Relaxed crystal structures

Cs2CrBr4 (P4/mmm), relaxed in r2SCAN+U:
{"group": "P4/mmm", "cell": {"a": 8.103, "c": 4.698}, "sites": [["Cs", "2e", 0, 0.5, 0.5], ["Cr", "1a", 0, 0, 0], ["Br", "4j", 0.2202, 0.2202, 0]]}

CsCrO3Br (C2/m), relaxed in r2SCAN+U:
{"group": "C2/m", "cell": {"a": 15.549, "b": 5.936, "c": 6.615, "beta": 101.63}, "sites": [["Cs", "4i", 0.1215, 0, 0.3924], ["Cr", "4i", 0.3911, 0, 0.23], ["Br", "4i", 0.313, 0, 0.8901], ["O", "4i", 0.3224, 0, 0.3816], ["O", "8j", 0.0501, 0.2775, 0.7363]]}

Cs2CrBr4 (I4/mmm), relaxed in r2SCAN+U:
{"group": "I4/mmm", "cell": {"a": 8.09, "c": 9.415}, "sites": [["Cs", "4d", 0, 0.5, 0.25], ["Cr", "2a", 0, 0, 0], ["Br", "8h", 0.2207, 0.2207, 0]]}

Cs2CrI3Br (Fmm2), relaxed in r2SCAN+U:
{"group": "Fmm2", "cell": {"a": 9.891, "b": 11.722, "c": 12.325}, "sites": [["Cs", "8b", 0.25, 0.25, 0.25], ["Cr", "4a", 0, 0, 0.0041], ["Br", "4a", 0, 0, 0.2086], ["I", "4a", 0, 0, 0.7807], ["I", "8c", 0, 0.2349, 0.0022]]}

Cs2CrI3Br (Pmn21), relaxed in r2SCAN+U:
{"group": "Pmn2_1", "cell": {"a": 9.887, "b": 8.511, "c": 8.509}, "sites": [["Cs", "4b", 0.2504, 0.7404, 0], ["Cr", "2a", 0, 0.2481, 0.0037], ["Br", "2a", 0, 0.4587, 0.2124], ["I", "2a", 0, 0.0214, 0.7742], ["I", "2a", 0, 0.4773, 0.7741], ["I", "2a", 0, 0.0192, 0.2316]]}

Cs2CrI4Br (I4mm), relaxed in r2SCAN+U:
{"group": "I4mm", "cell": {"a": 8.356, "c": 10.706}, "sites": [["Cs", "4b", 0, 0.5, 0.25], ["Cr", "2a", 0, 0, 0.0366], ["Br", "2a", 0, 0, 0.2604], ["I", "8c", 0.2283, 0.2283, -0.0013]]}

Cs2CrI4Br (P4/mmm), relaxed in r2SCAN+U:
{"group": "P4/mmm", "cell": {"a": 8.016, "c": 11.304}, "sites": [["Cs", "4i", 0, 0.5, 0.2482], ["Cr", "1a", 0, 0, 0], ["Cr", "1d", 0.5, 0.5, 0.5], ["Br", "2g", 0, 0, 0.2228], ["I", "4j", 0.2451, 0.2451, 0], ["I", "4k", 0.2614, 0.2614, 0.5]]}

CrThI4Br2 (Immm), relaxed in r2SCAN+U:
{"group": "Immm", "cell": {"a": 8.538, "b": 10.625, "c": 9.501}, "sites": [["Cr", "2a", 0, 0, 0], ["Th", "2b", 0.5, 0, 0], ["I", "8n", 0.219, 0.1908, 0], ["Br", "4j", 0.5, 0, 0.2893]]}
